Relaxed structures from a DFT study of Hf on Mo's site beside a vacancy of S in free-standing monolayer 2H-MoS2

They can include metastable forms and reference structures, such as a clean host or a free molecule. Learned potentials proposed many of the starting structures, and made any amorphous part.

A slab (HfMo35S71, charge +2, net moment 2 μB), relaxed in r2SCAN+rVV10:
107
Lattice="19.0338 0 0 -9.5169 16.4837 0 0 0 19" pbc="T T F"
S 3.208 1.857 7.909
S 15.826 1.857 7.907
S -0.002 1.966 7.912
S -1.635 4.65 7.896
S 1.635 4.648 7.898
S -7.833 15.486 7.878
S 7.833 15.487 7.878
S 6.366 1.848 7.973
S 9.517 1.842 7.989
S 12.667 1.849 7.973
S 4.781 4.597 7.979
S 7.937 4.591 7.999
S 11.096 4.591 7.999
S 14.252 4.598 7.978
S -3.188 7.346 7.979
S 3.187 7.346 7.979
S 6.353 7.33 7.999
S 9.516 7.325 8.007
S 12.68 7.33 7.999
S 0 7.351 7.962
S -4.751 10.059 7.991
S -1.587 10.077 7.982
S 1.586 10.077 7.983
S 4.75 10.059 7.992
S 7.929 10.058 7.997
S 11.104 10.057 7.997
S -6.302 12.768 7.97
S -3.152 12.808 7.978
S 0 12.816 7.981
S 3.151 12.808 7.979
S 6.301 12.768 7.971
S 9.517 12.798 7.979
S -4.697 15.553 7.951
S -1.569 15.568 7.977
S 1.568 15.568 7.977
S 4.696 15.553 7.951
Hf 0 0.004 9.359
Mo -1.615 2.846 9.409
Mo 1.613 2.844 9.41
Mo 3.219 0.001 9.465
Mo 6.364 0.011 9.524
Mo 9.516 0.005 9.542
Mo 12.67 0.011 9.524
Mo 15.813 0 9.464
Mo 4.754 2.749 9.516
Mo 7.935 2.754 9.548
Mo 11.098 2.754 9.548
Mo 14.278 2.75 9.516
Mo -3.181 5.511 9.527
Mo 0 5.483 9.477
Mo 3.18 5.511 9.528
Mo -1.588 8.244 9.533
Mo 1.587 8.243 9.533
Mo -3.166 10.986 9.545
Mo 0 10.987 9.542
Mo 3.166 10.985 9.546
Mo 6.334 10.968 9.548
Mo 9.517 10.99 9.545
Mo 12.699 10.968 9.548
Mo -7.877 13.698 9.505
Mo -4.74 13.731 9.524
Mo -1.579 13.736 9.539
Mo 1.578 13.736 9.539
Mo 4.739 13.73 9.525
Mo 7.877 13.698 9.505
Mo 6.348 5.502 9.554
Mo 9.516 5.498 9.562
Mo 12.685 5.503 9.554
Mo 4.758 8.239 9.553
Mo 7.931 8.24 9.562
Mo 11.102 8.24 9.563
Mo 14.275 8.239 9.553
S 3.09 1.845 11.007
S 15.942 1.846 11.007
S -1.559 4.558 11.04
S 1.559 4.557 11.04
S -7.886 15.582 11.02
S 7.886 15.581 11.019
S 6.334 1.836 11.087
S 9.517 1.833 11.105
S 12.7 1.836 11.086
S 4.751 4.573 11.086
S 7.928 4.578 11.115
S 11.105 4.579 11.114
S 14.281 4.574 11.086
S -3.164 7.325 11.098
S 0 7.299 11.069
S 3.163 7.325 11.099
S 6.342 7.327 11.118
S 9.516 7.326 11.122
S 12.691 7.326 11.118
S -4.747 10.068 11.11
S -1.582 10.067 11.1
S 1.581 10.067 11.1
S 4.747 10.067 11.11
S 7.93 10.077 11.111
S 11.104 10.077 11.112
S -6.321 12.81 11.083
S -3.164 12.824 11.096
S -0.001 12.819 11.1
S 3.162 12.823 11.097
S 6.321 12.81 11.084
S 9.517 12.844 11.063
S -4.747 15.582 11.06
S -1.585 15.572 11.094
S 1.584 15.572 11.094
S 4.747 15.582 11.059

A slab (HfMo35S71, charge +2, net moment 4 μB), relaxed in r2SCAN+rVV10:
107
Lattice="19.0338 0 0 -9.5169 16.4837 0 0 0 19" pbc="T T F"
S 3.2 1.845 7.918
S 15.831 1.845 7.923
S -0.002 1.94 7.922
S -1.631 4.637 7.893
S 1.628 4.637 7.891
S -7.849 15.497 7.902
S 7.846 15.498 7.904
S 6.359 1.845 7.972
S 9.517 1.84 7.984
S 12.675 1.845 7.976
S 4.777 4.593 7.971
S 7.936 4.586 7.989
S 11.097 4.586 7.991
S 14.256 4.592 7.975
S -3.187 7.341 7.972
S -0.001 7.347 7.956
S 3.186 7.342 7.969
S 6.351 7.329 7.984
S 9.517 7.325 7.993
S 12.682 7.328 7.987
S -4.754 10.064 7.982
S -1.587 10.077 7.972
S 1.586 10.078 7.972
S 4.753 10.065 7.982
S 7.93 10.062 7.988
S 11.102 10.061 7.988
S -6.312 12.779 7.966
S -3.159 12.812 7.975
S 0 12.819 7.975
S 3.158 12.813 7.977
S 6.31 12.78 7.968
S 9.516 12.808 7.985
S -4.708 15.555 7.954
S -1.572 15.569 7.975
S 1.573 15.569 7.977
S 4.707 15.556 7.958
Mo -1.608 2.847 9.419
Mo 1.606 2.846 9.416
Hf 9.517 16.48 9.43
Mo 6.358 0.009 9.525
Mo 9.516 0.004 9.539
Mo 12.674 0.009 9.529
Mo 4.752 2.75 9.517
Mo 7.935 2.752 9.542
Mo 11.098 2.752 9.544
Mo 14.28 2.75 9.523
Mo -3.179 5.507 9.523
Mo -0.001 5.479 9.474
Mo 3.178 5.507 9.519
Mo 6.345 5.502 9.543
Mo 12.688 5.502 9.546
Mo -1.588 8.244 9.524
Mo 1.587 8.245 9.523
Mo 4.759 8.239 9.541
Mo 7.929 8.239 9.549
Mo 14.273 8.24 9.542
Mo -6.336 10.973 9.542
Mo -3.168 10.985 9.537
Mo -0.001 10.987 9.533
Mo 3.167 10.985 9.538
Mo 6.335 10.973 9.542
Mo 9.516 10.986 9.543
Mo -7.878 13.692 9.522
Mo -4.747 13.731 9.526
Mo -1.579 13.736 9.534
Mo 1.578 13.736 9.536
Mo 4.746 13.731 9.529
Mo 7.877 13.692 9.523
Mo -6.295 16.481 9.482
Mo 6.293 16.481 9.487
Mo 9.516 5.496 9.551
Mo 11.103 8.239 9.55
S 3.091 1.843 11.016
S 15.942 1.844 11.02
S -1.557 4.56 11.046
S 1.558 4.56 11.043
S 6.332 1.837 11.085
S 9.515 1.834 11.102
S 12.699 1.838 11.09
S 4.751 4.578 11.081
S 7.927 4.58 11.103
S 11.103 4.58 11.105
S 14.281 4.58 11.086
S -3.165 7.327 11.089
S 0 7.303 11.06
S 3.164 7.325 11.087
S 6.34 7.326 11.106
S 9.516 7.326 11.109
S 12.691 7.327 11.108
S -4.748 10.068 11.101
S -1.582 10.067 11.091
S 1.58 10.066 11.091
S 4.747 10.067 11.101
S 7.929 10.07 11.104
S 11.104 10.071 11.104
S -6.318 12.803 11.095
S -3.165 12.82 11.091
S -0.001 12.817 11.094
S 3.163 12.819 11.093
S 6.317 12.802 11.096
S 9.517 12.833 11.074
S -7.877 15.567 11.061
S -4.743 15.577 11.07
S -1.584 15.57 11.092
S 1.581 15.57 11.094
S 4.741 15.577 11.075
S 7.878 15.567 11.063

A slab (HfMo35S71, charge +2, net moment 2 μB), relaxed in r2SCAN+rVV10:
107
Lattice="19.0338 0 0 -9.5169 16.4837 0 0 0 19" pbc="T T F"
S -7.789 15.452 7.846
S 7.787 15.453 7.846
S 3.225 1.864 7.933
S 15.809 1.862 7.932
S -1.647 4.663 7.945
S 1.647 4.661 7.946
S 9.517 1.841 8.015
S 6.374 1.851 7.997
S 12.659 1.851 7.997
S 4.785 4.606 8.016
S 7.938 4.595 8.029
S 11.095 4.595 8.028
S 14.248 4.605 8.015
S -3.188 7.35 8.02
S 0 7.343 8.011
S 3.187 7.35 8.02
S 6.353 7.333 8.033
S 9.517 7.325 8.035
S 12.68 7.333 8.033
S -4.746 10.055 8.022
S -1.585 10.072 8.021
S 1.584 10.072 8.021
S 4.746 10.055 8.021
S 7.924 10.052 8.022
S 11.109 10.052 8.023
S -6.299 12.756 7.993
S -3.148 12.803 8.006
S -0.001 12.81 8.013
S 3.147 12.803 8.005
S 6.298 12.756 7.992
S 9.517 12.773 7.985
S -4.686 15.549 7.972
S 4.684 15.548 7.971
S -1.567 15.565 8.003
S 1.566 15.565 8.003
S -0.001 1.947 8.11
Hf 9.518 16.351 9.302
Mo 3.223 0.005 9.47
Mo 6.367 0.012 9.547
Mo 12.666 0.012 9.547
Mo 15.808 0.004 9.47
Mo 4.77 2.751 9.545
Mo 14.264 2.751 9.544
Mo -1.655 2.866 9.456
Mo 1.654 2.863 9.458
Mo 0 5.48 9.53
Mo -7.894 13.694 9.51
Mo -4.739 13.724 9.546
Mo 4.737 13.724 9.546
Mo 7.893 13.694 9.509
Mo 9.516 0.003 9.568
Mo 7.939 2.756 9.575
Mo 11.095 2.756 9.575
Mo -3.188 5.522 9.573
Mo 3.188 5.522 9.574
Mo 6.352 5.506 9.588
Mo 9.516 5.499 9.593
Mo 12.682 5.505 9.588
Mo -1.589 8.243 9.576
Mo 1.589 8.243 9.576
Mo 4.759 8.242 9.59
Mo 7.934 8.241 9.593
Mo 11.099 8.241 9.593
Mo 14.273 8.242 9.59
Mo -6.328 10.964 9.576
Mo -3.167 10.985 9.579
Mo -0.001 10.985 9.578
Mo 3.167 10.985 9.579
Mo 6.328 10.965 9.575
Mo 9.516 10.98 9.566
Mo -1.578 13.734 9.568
Mo 1.577 13.735 9.567
S 3.116 1.84 11.04
S 15.918 1.84 11.039
S -7.888 15.583 11.021
S 7.886 15.582 11.02
S 6.343 1.834 11.114
S 9.517 1.831 11.133
S 12.691 1.834 11.114
S -1.575 4.567 11.093
S 1.575 4.567 11.093
S 4.763 4.573 11.122
S 7.932 4.578 11.146
S 11.102 4.578 11.145
S 14.271 4.572 11.121
S -3.171 7.333 11.143
S 0 7.301 11.114
S 3.17 7.334 11.143
S -4.749 10.072 11.145
S -1.583 10.071 11.137
S 1.583 10.071 11.137
S 4.748 10.072 11.145
S 7.93 10.08 11.138
S 11.103 10.08 11.138
S -6.333 12.814 11.1
S -3.167 12.826 11.125
S 0 12.821 11.131
S 3.166 12.826 11.125
S 6.332 12.815 11.1
S 9.516 12.839 11.08
S -4.753 15.583 11.072
S -1.586 15.572 11.121
S 1.586 15.572 11.121
S 4.751 15.583 11.072
S 6.348 7.331 11.152
S 9.517 7.326 11.154
S 12.685 7.33 11.152

A slab (HfMo35S71, charge +2, net moment 6 μB), relaxed in r2SCAN+rVV10:
107
Lattice="19.0338 0 0 -9.5169 16.4837 0 0 0 19" pbc="T T F"
S 3.263 1.802 7.888
S 15.769 1.802 7.888
S -0.001 1.938 7.935
S -1.613 4.682 7.873
S 1.611 4.681 7.874
S -7.857 15.501 7.94
S 7.856 15.501 7.941
S 6.383 1.832 7.975
S 9.516 1.832 7.991
S 12.65 1.832 7.975
S 4.789 4.594 7.963
S 7.943 4.586 7.997
S 11.09 4.586 7.997
S 14.243 4.594 7.963
S 6.356 7.337 7.998
S 9.516 7.333 8.007
S 12.676 7.337 7.998
S -3.196 7.359 7.973
S -0.001 7.38 7.961
S 3.195 7.359 7.973
S -4.76 10.075 8.001
S -1.589 10.088 7.991
S 1.588 10.088 7.991
S 4.759 10.075 8.001
S 7.933 10.071 8.011
S 11.099 10.071 8.011
S -6.32 12.784 7.991
S -3.16 12.809 7.997
S 0 12.818 7.997
S 3.159 12.809 7.997
S 6.318 12.784 7.991
S 9.516 12.814 8.014
S -4.698 15.536 7.968
S 4.697 15.536 7.969
S -1.568 15.559 7.99
S 1.568 15.559 7.99
Mo 1.707 2.817 9.341
Mo 17.325 2.819 9.341
Hf 0 0.019 9.484
Mo 6.367 0.001 9.537
Mo 12.666 0.001 9.537
Mo 4.775 2.745 9.505
Mo 7.94 2.749 9.549
Mo 11.092 2.749 9.549
Mo 14.258 2.746 9.506
Mo -3.178 5.507 9.498
Mo -0.001 5.523 9.468
Mo 3.176 5.507 9.498
Mo 6.349 5.498 9.543
Mo 12.683 5.499 9.543
Mo -1.595 8.249 9.532
Mo 1.594 8.249 9.532
Mo -4.744 13.725 9.549
Mo 4.744 13.725 9.549
Mo -6.273 16.466 9.5
Mo 6.273 16.467 9.501
Mo 9.517 0.001 9.552
Mo 9.516 5.501 9.559
Mo 4.764 8.245 9.552
Mo 7.931 8.242 9.566
Mo 11.101 8.242 9.566
Mo 14.268 8.246 9.552
Mo -6.339 10.978 9.565
Mo -3.169 10.986 9.558
Mo 0 10.989 9.553
Mo 3.168 10.986 9.558
Mo 6.338 10.979 9.565
Mo 9.516 10.988 9.57
Mo -7.881 13.695 9.554
Mo -1.58 13.733 9.555
Mo 1.579 13.733 9.555
Mo 7.88 13.696 9.554
S 3.118 1.832 11.016
S 15.915 1.833 11.017
S -1.565 4.533 11.002
S 1.564 4.532 11.001
S 6.338 1.838 11.089
S 9.516 1.833 11.111
S 12.695 1.838 11.089
S 4.747 4.573 11.069
S 7.928 4.58 11.107
S 11.105 4.58 11.107
S 14.286 4.573 11.069
S -3.17 7.311 11.085
S -0.001 7.314 11.062
S 3.169 7.311 11.085
S 6.341 7.32 11.113
S 9.516 7.325 11.123
S 12.691 7.321 11.113
S -4.751 10.065 11.119
S -1.584 10.064 11.107
S 1.583 10.064 11.108
S 4.75 10.065 11.119
S 7.929 10.07 11.127
S 11.104 10.07 11.127
S -6.317 12.803 11.123
S -3.164 12.817 11.113
S -0.001 12.817 11.113
S 3.163 12.817 11.113
S 6.316 12.803 11.123
S 9.516 12.835 11.106
S -7.863 15.572 11.093
S -4.729 15.57 11.09
S -1.581 15.569 11.108
S 1.58 15.569 11.108
S 4.729 15.57 11.09
S 7.863 15.573 11.093

A slab (HfMo35S71, net moment 2 μB), relaxed in r2SCAN+rVV10:
107
Lattice="19.0338 0 0 -9.5169 16.4837 0 0 0 19" pbc="T T F"
S -0.001 1.935 7.893
S 3.209 1.856 7.908
S 15.825 1.856 7.91
S -1.629 4.618 7.894
S 1.628 4.619 7.893
S -7.856 15.496 7.896
S 7.855 15.496 7.897
S 6.36 1.842 7.972
S 9.517 1.839 7.986
S 12.674 1.842 7.973
S 4.776 4.594 7.972
S 7.937 4.586 7.99
S 11.097 4.586 7.991
S 14.258 4.593 7.974
S -3.183 7.338 7.968
S 0 7.34 7.951
S 3.183 7.339 7.967
S 6.35 7.33 7.989
S 9.517 7.328 7.997
S 12.683 7.329 7.99
S -4.751 10.063 7.982
S -1.585 10.074 7.971
S 1.585 10.074 7.971
S 4.751 10.063 7.982
S 7.93 10.067 7.989
S 11.103 10.067 7.989
S -6.306 12.781 7.967
S -3.156 12.812 7.972
S 0 12.818 7.974
S 3.156 12.812 7.973
S 6.306 12.782 7.968
S 9.517 12.815 7.987
S -4.717 15.562 7.955
S -1.572 15.567 7.972
S 1.573 15.567 7.973
S 4.717 15.562 7.957
Hf 0.001 0.027 9.42
Mo -1.608 2.803 9.409
Mo 1.608 2.803 9.408
Mo 3.198 0.021 9.472
Mo 6.361 0.003 9.522
Mo 9.517 0.001 9.536
Mo 12.672 0.003 9.524
Mo 15.835 0.021 9.474
Mo 4.758 2.755 9.514
Mo 7.931 2.753 9.541
Mo 11.103 2.753 9.542
Mo 14.276 2.754 9.516
Mo -3.172 5.506 9.517
Mo 0 5.474 9.467
Mo 3.172 5.506 9.515
Mo 6.347 5.5 9.542
Mo 12.686 5.5 9.543
Mo -4.755 8.239 9.54
Mo -1.587 8.238 9.52
Mo 1.587 8.238 9.519
Mo 4.755 8.239 9.54
Mo -6.333 10.974 9.54
Mo -3.164 10.985 9.534
Mo 0 10.985 9.53
Mo 3.163 10.985 9.534
Mo 6.332 10.974 9.54
Mo 9.517 10.991 9.541
Mo -7.873 13.704 9.514
Mo -4.74 13.731 9.522
Mo -1.58 13.735 9.531
Mo 1.58 13.735 9.532
Mo 4.74 13.731 9.523
Mo 7.872 13.705 9.515
Mo 9.517 5.497 9.551
Mo 7.929 8.243 9.55
Mo 11.104 8.243 9.551
S 3.1 1.847 11.016
S 15.934 1.847 11.018
S -1.556 4.541 11.028
S 1.557 4.541 11.027
S -7.884 15.571 11.049
S 7.884 15.571 11.049
S 6.332 1.832 11.082
S 9.516 1.832 11.096
S 12.701 1.833 11.083
S 4.747 4.578 11.078
S 7.927 4.579 11.103
S 11.106 4.579 11.104
S 14.286 4.578 11.08
S -3.16 7.32 11.086
S 0 7.291 11.054
S 3.16 7.32 11.085
S 6.339 7.327 11.102
S 9.517 7.329 11.107
S 12.695 7.327 11.103
S -4.745 10.067 11.096
S -1.579 10.062 11.086
S 1.579 10.062 11.086
S 4.744 10.067 11.096
S 7.929 10.078 11.101
S 11.105 10.079 11.101
S -6.314 12.809 11.086
S -3.163 12.821 11.087
S 0 12.816 11.088
S 3.163 12.82 11.088
S 6.314 12.808 11.087
S 9.517 12.846 11.063
S -4.756 15.586 11.057
S -1.585 15.568 11.089
S 1.584 15.568 11.089
S 4.756 15.586 11.059

A slab (HfMo35S71), relaxed in r2SCAN+rVV10:
107
Lattice="19.0338 0 0 -9.5169 16.4837 0 0 0 19" pbc="T T F"
S 3.231 1.857 7.922
S 15.801 1.857 7.925
S -1.645 4.648 7.933
S 1.644 4.648 7.931
S -7.808 15.448 7.853
S 7.807 15.449 7.854
S 6.372 1.846 7.99
S 9.517 1.84 8.013
S 12.662 1.846 7.993
S 4.782 4.606 8.007
S 7.938 4.592 8.024
S 11.096 4.592 8.025
S 14.251 4.605 8.01
S -3.186 7.348 8.011
S 0 7.341 7.996
S 3.186 7.348 8.01
S 6.351 7.333 8.029
S 9.517 7.329 8.035
S 12.683 7.333 8.03
S -4.749 10.059 8.02
S -1.584 10.071 8.012
S 1.584 10.072 8.012
S 4.749 10.06 8.019
S 7.927 10.059 8.024
S 11.106 10.058 8.024
S -6.303 12.762 7.988
S -3.154 12.804 8.001
S 0 12.812 8.008
S 3.154 12.804 8.002
S 6.302 12.763 7.988
S 9.516 12.784 7.996
S -4.699 15.55 7.965
S -1.568 15.562 7.997
S 1.568 15.563 7.998
S 4.699 15.551 7.967
S -0.001 1.92 8.117
Hf 9.517 16.353 9.341
Mo 1.65 2.842 9.435
Mo 17.384 2.842 9.437
Mo 3.211 0.017 9.464
Mo 6.364 0.004 9.54
Mo 12.669 0.004 9.542
Mo 15.822 0.017 9.467
Mo 4.772 2.755 9.534
Mo 14.261 2.755 9.537
Mo 0 5.477 9.514
Mo -7.887 13.692 9.518
Mo -4.742 13.725 9.542
Mo 4.742 13.725 9.544
Mo 7.886 13.693 9.519
Mo 9.517 0.001 9.562
Mo 7.934 2.753 9.569
Mo 11.099 2.753 9.57
Mo -3.179 5.518 9.562
Mo 3.179 5.518 9.559
Mo 6.351 5.503 9.579
Mo 9.517 5.499 9.588
Mo 12.682 5.503 9.582
Mo -4.757 8.242 9.584
Mo -1.589 8.24 9.565
Mo 1.589 8.24 9.564
Mo 4.757 8.242 9.582
Mo 7.93 8.242 9.589
Mo 11.103 8.242 9.59
Mo -6.329 10.971 9.574
Mo -3.164 10.983 9.572
Mo 0 10.984 9.569
Mo 3.164 10.983 9.572
Mo 6.328 10.971 9.574
Mo 9.517 10.982 9.569
Mo -1.581 13.734 9.561
Mo 1.58 13.734 9.561
S 3.117 1.841 11.033
S 15.917 1.841 11.036
S -7.883 15.578 11.042
S 7.884 15.577 11.043
S 6.336 1.83 11.106
S 9.516 1.829 11.124
S 12.696 1.83 11.108
S -1.567 4.553 11.079
S 1.567 4.552 11.077
S 4.755 4.572 11.112
S 7.929 4.576 11.137
S 11.103 4.576 11.138
S 14.278 4.572 11.115
S -3.166 7.327 11.133
S 0 7.293 11.098
S 3.166 7.326 11.132
S 6.342 7.327 11.144
S 9.516 7.328 11.147
S 12.691 7.328 11.145
S -4.747 10.073 11.138
S -1.58 10.066 11.127
S 1.58 10.066 11.127
S 4.746 10.072 11.137
S 7.929 10.081 11.136
S 11.104 10.081 11.136
S -6.327 12.816 11.107
S -3.169 12.826 11.117
S -0.001 12.82 11.121
S 3.168 12.825 11.118
S 6.327 12.816 11.108
S 9.517 12.845 11.084
S -4.763 15.589 11.064
S -1.588 15.57 11.113
S 1.587 15.57 11.114
S 4.763 15.588 11.066

A slab (HfMo35S71, net moment 4 μB), relaxed in r2SCAN+rVV10:
107
Lattice="19.0338 0 0 -9.5169 16.4837 0 0 0 19" pbc="T T F"
S 3.242 1.815 7.9
S 15.791 1.815 7.901
S -0.001 1.934 7.939
S -1.615 4.681 7.882
S 1.613 4.681 7.882
S -7.847 15.507 7.92
S 7.846 15.508 7.921
S 6.375 1.834 7.972
S 9.516 1.833 7.99
S 12.658 1.834 7.973
S 4.779 4.594 7.968
S 7.938 4.586 7.993
S 11.094 4.586 7.993
S 14.252 4.594 7.969
S 6.351 7.336 7.997
S 9.516 7.331 8.004
S 12.681 7.336 7.997
S -3.187 7.36 7.975
S -0.001 7.365 7.969
S 3.186 7.36 7.975
S -4.756 10.073 7.999
S -1.587 10.085 7.992
S 1.585 10.085 7.992
S 4.754 10.074 7.999
S 7.929 10.07 8.007
S 11.103 10.07 8.007
S -6.328 12.79 7.996
S -3.158 12.809 7.993
S -0.001 12.817 7.995
S 3.157 12.809 7.994
S 6.327 12.791 7.997
S 9.516 12.804 7.997
S -4.7 15.539 7.968
S 4.699 15.54 7.97
S -1.57 15.56 7.987
S 1.569 15.56 7.988
Mo 1.677 2.837 9.368
Mo 17.355 2.838 9.369
Mo 6.366 0.003 9.535
Mo 9.516 0.001 9.548
Mo 12.667 0.003 9.535
Mo 4.768 2.742 9.507
Mo 7.935 2.75 9.545
Mo 11.097 2.75 9.546
Mo 14.264 2.743 9.508
Mo -3.18 5.517 9.508
Mo -0.001 5.504 9.483
Mo 3.178 5.517 9.507
Mo 6.347 5.499 9.542
Mo 12.685 5.5 9.543
Mo -1.59 8.251 9.537
Mo 1.588 8.251 9.537
Mo -4.74 13.726 9.545
Mo 4.739 13.726 9.545
Mo 7.916 13.71 9.542
Mo 11.116 13.71 9.542
Mo -6.284 16.467 9.495
Mo 6.282 16.467 9.497
Hf 9.517 16.481 9.456
Mo 9.516 5.498 9.555
Mo -4.76 8.246 9.552
Mo 4.758 8.246 9.552
Mo 7.931 8.242 9.561
Mo 11.101 8.242 9.561
Mo -6.334 10.977 9.56
Mo -3.168 10.987 9.556
Mo -0.001 10.99 9.553
Mo 3.167 10.987 9.556
Mo 6.333 10.977 9.561
Mo 9.516 10.988 9.562
Mo -1.58 13.733 9.552
Mo 1.579 13.734 9.552
S 3.112 1.837 11.019
S 15.92 1.837 11.02
S -1.573 4.547 11.023
S 1.571 4.546 11.021
S 6.336 1.837 11.089
S 9.516 1.834 11.105
S 12.696 1.838 11.089
S 4.745 4.573 11.07
S 7.926 4.579 11.105
S 11.106 4.579 11.105
S 14.287 4.574 11.071
S -3.167 7.32 11.093
S -0.001 7.309 11.073
S 3.166 7.319 11.093
S 6.34 7.321 11.11
S 9.516 7.324 11.117
S 12.692 7.322 11.11
S -4.75 10.067 11.117
S -1.583 10.067 11.109
S 1.582 10.067 11.109
S 4.748 10.067 11.117
S 7.927 10.072 11.118
S 11.105 10.072 11.118
S -6.332 12.813 11.104
S -3.164 12.819 11.111
S -0.001 12.819 11.112
S 3.163 12.819 11.111
S 6.331 12.813 11.105
S 9.516 12.828 11.104
S -7.868 15.584 11.085
S -4.733 15.571 11.083
S -1.582 15.571 11.104
S 1.58 15.57 11.104
S 4.731 15.571 11.084
S 7.868 15.584 11.086

A slab (HfMo35S71, charge +1, net moment 3 μB), relaxed in r2SCAN+rVV10:
107
Lattice="19.0338 0 0 -9.5169 16.4837 0 0 0 19" pbc="T T F"
S -0.001 1.944 7.916
S 3.201 1.855 7.922
S 15.831 1.853 7.921
S -1.63 4.638 7.898
S 1.629 4.636 7.9
S -7.839 15.499 7.883
S 7.837 15.5 7.884
S 6.361 1.845 7.978
S 9.516 1.84 7.992
S 12.671 1.846 7.978
S 4.777 4.592 7.982
S 7.935 4.588 7.998
S 11.097 4.588 7.998
S 14.256 4.593 7.981
S -3.185 7.342 7.978
S 0 7.346 7.963
S 3.184 7.342 7.977
S 6.351 7.33 7.996
S 9.516 7.325 8.001
S 12.682 7.33 7.996
S -4.752 10.063 7.988
S -1.587 10.077 7.981
S 1.586 10.077 7.981
S 4.75 10.063 7.988
S 7.927 10.061 7.993
S 11.106 10.061 7.993
S -6.317 12.782 7.976
S -3.157 12.811 7.979
S -0.001 12.817 7.982
S 3.155 12.811 7.98
S 6.316 12.782 7.976
S 9.516 12.796 7.974
S -4.708 15.555 7.96
S -1.573 15.569 7.981
S 1.571 15.568 7.982
S 4.704 15.554 7.959
Mo -1.608 2.841 9.419
Mo 1.608 2.837 9.422
Hf 9.517 16.471 9.397
Mo 3.211 0.001 9.479
Mo 6.359 0.008 9.53
Mo 9.516 0.004 9.544
Mo 12.673 0.009 9.53
Mo 15.818 -0.002 9.479
Mo 4.756 2.751 9.523
Mo 7.932 2.753 9.55
Mo 11.1 2.753 9.549
Mo 14.277 2.751 9.522
Mo -3.176 5.508 9.527
Mo 0 5.48 9.48
Mo 3.175 5.509 9.528
Mo -4.758 8.241 9.549
Mo -1.588 8.243 9.531
Mo 1.587 8.242 9.531
Mo 4.757 8.241 9.549
Mo -6.333 10.972 9.545
Mo -3.168 10.986 9.543
Mo -0.001 10.987 9.54
Mo 3.167 10.986 9.543
Mo 6.331 10.972 9.545
Mo 9.517 10.986 9.543
Mo -7.906 13.707 9.512
Mo -4.742 13.73 9.528
Mo -1.581 13.735 9.54
Mo 1.579 13.735 9.54
Mo 4.741 13.731 9.528
Mo 7.905 13.706 9.511
Mo 6.346 5.501 9.552
Mo 9.516 5.498 9.559
Mo 12.686 5.501 9.551
Mo 7.931 8.241 9.557
Mo 11.101 8.241 9.557
S 3.091 1.845 11.02
S 15.943 1.844 11.018
S -1.559 4.558 11.047
S 1.558 4.558 11.047
S -7.884 15.578 11.049
S 7.882 15.58 11.048
S 6.333 1.835 11.092
S 9.516 1.833 11.106
S 12.7 1.835 11.092
S 4.75 4.576 11.088
S 7.927 4.58 11.112
S 11.105 4.58 11.112
S 14.283 4.576 11.087
S -3.164 7.325 11.095
S -0.001 7.3 11.067
S 3.163 7.326 11.096
S 6.342 7.328 11.112
S 9.516 7.327 11.117
S 12.691 7.328 11.112
S -4.749 10.069 11.107
S -1.582 10.067 11.096
S 1.581 10.067 11.096
S 4.747 10.069 11.107
S 7.928 10.076 11.106
S 11.105 10.076 11.106
S -6.332 12.813 11.083
S -3.166 12.821 11.097
S -0.001 12.817 11.099
S 3.165 12.821 11.097
S 6.331 12.813 11.084
S 9.516 12.832 11.073
S -4.749 15.579 11.068
S -1.586 15.57 11.097
S 1.584 15.57 11.097
S 4.746 15.578 11.069
